Relaxed surfaces of ZnAs2Ge (I-42d)

Miller indices refer to the conventional cell with roughly a = 5.6 Å, c = 11.1 Å. A slab's termination, or an adsorbate's site, needn't be the most stable one. Unless it was free, the lattice is the bulk crystal's, which may come from another functional.

A (110) slab (12 As, 6 Ge and 6 Zn atoms), relaxed in r2SCAN:
24
Lattice="6.8889 0 0 -2.2193 6.5216 0 0 0 23.9746" pbc="T T F"
As 2.334 5.762 6.595
As -0.072 2.453 6.89
Ge 6.555 0.095 7.42
Zn 2.112 3.505 7.434
Zn 1.401 6.444 8.814
As 3.545 2.377 9.029
Ge -1.054 3.238 8.978
As -0.96 5.684 8.951
As 2.433 5.63 10.923
As 0.087 2.415 10.995
Ge 2.411 3.186 11.041
Zn -2.153 6.495 10.982
Ge 1.301 6.447 12.934
Zn -1.044 3.234 12.993
As -1.022 5.676 12.98
As 3.542 2.369 13.052
As 2.436 5.638 14.946
As 0.15 2.424 15.023
Ge -2.164 6.499 14.997
Zn 2.511 3.183 15.16
Zn 3.221 0.244 16.541
Ge 5.445 3.356 16.554
As -1.182 5.713 17.084
As 3.443 2.501 17.379

A (211) slab (20 As, 10 Ge and 10 Zn atoms), relaxed in r2SCAN with the first 14 atoms held:
40
Lattice="6.8889 0 0 -0.1155 10.5726 0 0 0 25.9948" pbc="T T F"
As 2.246 2.255 10.987
Ge 3.329 8.291 11.299
As 1.025 9.043 11.603
Ge 2.219 4.513 11.918
As 6.805 5.262 12.229
Zn 1.11 0.735 12.536
As 5.69 1.491 12.851
Zn 6.773 7.53 13.155
As 4.465 8.289 13.461
Ge 5.664 3.752 13.773
As 3.36 4.505 14.077
Ge 4.439 10.547 14.392
As 2.251 0.724 14.703
Zn 3.329 6.769 15.01
Ge 4.693 3.916 7.074
As 2.258 3.758 7.154
As 0.883 0.096 7.706
As 6.615 6.875 8.171
Zn 2.926 10.073 8.317
Zn 1.812 5.777 8.495
Ge 1.123 2.34 8.785
As 5.675 3.004 9.113
Ge 0 8.948 9.348
Zn 5.793 5.365 9.938
As 4.624 9.811 9.892
As 3.403 6.027 10.369
Zn 4.551 1.574 10.687
As 1.045 7.558 15.2
Zn 2.342 2.967 15.721
As -0.006 3.746 15.953
Ge 1.004 9.7 16.312
As 5.663 0.052 16.603
Ge 0.041 6.056 16.766
Zn 5.218 2.466 17.129
As 4.672 6.817 17.136
Zn 4.032 9.074 17.678
Ge 3.179 5.285 18.097
As 3.109 2.954 18.151
As 1.807 9.085 18.593
As 1.285 6.631 18.857

A (102) slab (24 As, 12 Ge and 12 Zn atoms), relaxed in r2SCAN:
48
Lattice="5.6717 0 0 0 15.9425 0 0 0 23.9116" pbc="T T F"
As 4.189 2.066 6.618
As 4.066 13.94 6.708
As 4.297 5.969 6.763
As 4.172 9.866 6.876
Zn 5.286 15.932 7.348
Ge 5.342 3.898 7.442
Zn 5.343 12.001 7.371
Ge 5.426 7.933 7.532
Zn 3.014 1.923 8.832
Ge 2.977 13.922 8.839
Zn 2.915 5.911 8.886
As 1.52 15.907 8.906
As 1.514 3.91 8.997
Ge 2.899 9.985 8.974
As 1.498 11.96 8.964
As 1.554 7.932 9.066
As 4.352 1.928 10.914
As 4.346 5.899 10.907
As 4.32 13.911 10.92
Ge 0.113 15.875 10.929
Ge 0.102 3.917 11.014
Zn 0.048 7.921 11.048
As 4.33 9.931 10.964
Zn 0.1 11.93 10.981
Zn 2.884 1.919 12.864
Ge 2.938 5.922 12.897
Zn 2.936 13.852 12.931
As 1.494 15.851 12.947
As 1.51 3.94 13.005
As 1.517 7.911 12.998
Ge 2.948 9.907 12.983
As 1.484 11.871 12.991
As 4.39 1.908 14.846
As 4.35 5.929 14.914
As 4.334 13.821 14.948
Ge 0.063 15.796 14.938
Zn 0.079 3.929 15.026
As 4.355 9.875 15.006
Zn 0.179 7.916 15.079
Ge 0.141 11.86 15.072
Ge 2.59 1.906 16.38
Ge 2.506 5.941 16.469
Zn 2.507 13.781 16.54
Zn 2.451 9.85 16.564
As 1.337 15.916 17.035
As 1.462 3.87 17.149
As 1.23 11.842 17.203
As 1.353 7.774 17.294

A (101) slab (24 As, 12 Ge and 12 Zn atoms), relaxed in r2SCAN with the first 22 atoms held:
48
Lattice="6.8889 0 0 -2.2193 10.3377 0 0 0 29.1203" pbc="T T F"
Zn 4.554 1.055 11.398
Zn 0 6.223 11.398
As 3.418 3.13 12.03
As -1.136 8.299 12.03
Zn 1.11 2.611 12.663
Zn 3.444 7.779 12.663
As -0.031 4.682 13.3
As 2.303 9.851 13.3
Ge 4.554 4.166 13.928
Ge 0 9.335 13.928
As 1.078 1.062 14.56
As 3.413 6.231 14.56
Ge 5.664 0.553 15.193
Ge 1.11 5.722 15.193
As 4.528 2.622 15.82
As -0.026 7.791 15.82
Zn 2.219 2.109 16.458
Zn 4.554 7.278 16.458
As 1.083 4.185 17.09
As 3.418 9.354 17.09
Zn 5.664 3.665 17.723
Zn 1.11 8.834 17.723
As 1.461 6.523 7.188
As 2.015 4.186 7.979
Zn -0.795 6.946 8.024
Zn 5.543 0.975 8.121
As 4.553 8.955 8.187
Ge -0.184 3.104 8.713
Ge 2.351 8.049 8.941
As 1.311 10.247 9.367
As 5.563 5.125 9.539
Ge 3.258 4.668 10.114
Ge -1.084 9.903 10.12
As 0.026 1.66 10.752
As 2.299 6.707 10.909
As 4.451 5.738 18.274
As 2.301 0.617 18.363
Ge 2.221 5.187 19.024
Ge -2.182 10.332 18.967
As 5.719 2.024 19.543
As 0.859 7.188 19.721
Ge 5.306 6.703 20.299
Ge 3.529 1.23 20.438
Zn 2.156 8.967 20.785
As 2.602 3.679 21.016
As 4.581 8.973 21.006
Zn -0.388 3.597 21.207
As 4.632 4.986 22.038

A (100) slab (16 As, 8 Ge and 8 Zn atoms), relaxed in r2SCAN:
32
Lattice="5.6717 0 0 0 11.2022 0 0 0 25.2834" pbc="T T F"
As 1.078 9.041 6.917
As 4.971 7.265 7.03
Ge 2.928 8.222 8.419
Ge 0.471 5.487 8.467
Zn 0.341 10.683 8.546
Zn 2.215 3.639 8.755
As 1.351 1.459 9.661
As 4.33 4.362 9.743
As 4.144 9.854 9.791
As 1.57 6.986 10.018
Ge 2.772 0.091 11.185
Ge 5.571 2.814 11.166
Zn 0.02 8.47 11.164
Zn 2.961 5.587 11.363
As 4.162 1.464 12.602
As 1.4 4.206 12.635
As 1.436 9.807 12.648
As 4.346 7.065 12.682
Zn 5.546 11.189 13.92
Zn 2.816 2.869 14.119
Ge 0.064 5.692 14.099
Ge 2.936 8.415 14.118
As 1.266 1.385 15.265
As 4.364 4.253 15.492
As 4.178 9.963 15.54
As 1.485 7.06 15.622
Zn 0.621 9.24 16.528
Zn 2.495 5.082 16.737
Ge 2.365 11.088 16.817
Ge 5.58 2.621 16.864
As 3.537 1.664 18.254
As 1.758 3.44 18.366

A (101) slab (24 As, 12 Ge and 12 Zn atoms), relaxed in r2SCAN with the first 24 atoms held:
48
Lattice="6.8889 0 0 -2.2193 10.3377 0 0 0 29.7528" pbc="T T F"
Zn 4.554 1.055 11.398
Zn 0 6.223 11.398
As 3.418 3.13 12.03
As -1.136 8.299 12.03
Zn 1.11 2.611 12.663
Zn 3.444 7.779 12.663
As -0.031 4.682 13.3
As 2.303 9.851 13.3
Ge 4.554 4.166 13.928
Ge 0 9.335 13.928
As 1.078 1.062 14.56
As 3.413 6.231 14.56
Ge 5.664 0.553 15.193
Ge 1.11 5.722 15.193
As 4.528 2.622 15.82
As -0.026 7.791 15.82
Zn 2.219 2.109 16.458
Zn 4.554 7.278 16.458
As 1.083 4.185 17.09
As 3.418 9.354 17.09
Zn 5.664 3.665 17.723
Zn 1.11 8.834 17.723
As 2.188 0.568 18.361
As 4.523 5.736 18.361
As 1.574 6.559 7.219
Zn -0.658 7.039 8.021
As 2.148 4.261 8.065
As 4.716 8.916 8.118
Ge 2.476 8.169 8.921
As 3.549 0.017 9.299
Ge 0.231 3.4 9.303
As 5.614 5.202 9.502
Ge -0.917 9.776 10.038
Ge 3.348 4.74 10.215
As 0.042 1.497 10.722
As 2.298 6.778 10.884
Ge 6.818 0.046 18.999
Ge 2.237 5.157 19.02
As 5.559 2.062 19.589
As 0.985 7.242 19.631
Ge -1.353 6.82 20.334
Ge 3.399 1.132 20.41
Zn 2.252 8.912 20.825
As 2.177 3.376 20.862
As 4.653 9.042 21.048
Zn -0.269 3.556 21.17
Zn 3.849 4.553 21.975
As -1.003 5.528 22.402
